Relaxed crystal structures

BaMn(CO3)F2 (P63/m), relaxed in r2SCAN+U:
{"group": "P6_3/m", "cell": {"a": 4.916, "c": 9.855}, "sites": [["Ba", "2b", 0, 0, 0], ["Mn", "2c", "1/3", "2/3", 0.25], ["C", "2d", "2/3", "1/3", 0.25], ["O", "6h", 0.373, 0.1278, 0.25], ["F", "4f", "1/3", "2/3", 0.042]]}

Mn3O2F2 (P-4m2), relaxed in r2SCAN+U:
{"group": "P-4m2", "cell": {"a": 3.496, "c": 7.55}, "sites": [["Mn", "1a", 0, 0, 0], ["Mn", "2f", 0.5, 0.5, 0.2861], ["O", "2g", 0, 0.5, 0.1435], ["F", "2g", 0, 0.5, 0.5797]]}

Mn3O2F2 (C2), relaxed in r2SCAN+U:
{"group": "C2", "cell": {"a": 4.972, "b": 4.881, "c": 7.445, "beta": 99.05}, "sites": [["Mn", "2a", 0, 0, 0], ["Mn", "4c", 0.076, 0.509, 0.2986], ["O", "4c", 0.2141, 0.2506, 0.852], ["F", "4c", 0.2473, 0.6574, 0.5773]]}

Mn5O4F2 (C2), relaxed in r2SCAN+U:
{"group": "C2", "cell": {"a": 15.28, "b": 5.542, "c": 3.366, "beta": 92.35}, "sites": [["Mn", "2a", 0, 0, 0], ["Mn", "4c", 0.1202, 0.4247, 0.9691], ["Mn", "4c", 0.1915, 0.921, 0.5116], ["O", "4c", 0.131, 0.05, 0.0016], ["O", "4c", 0.1819, 0.5505, 0.4824], ["F", "2a", 0, 0.6268, 0], ["F", "2b", 0, 0.2452, 0.5]]}
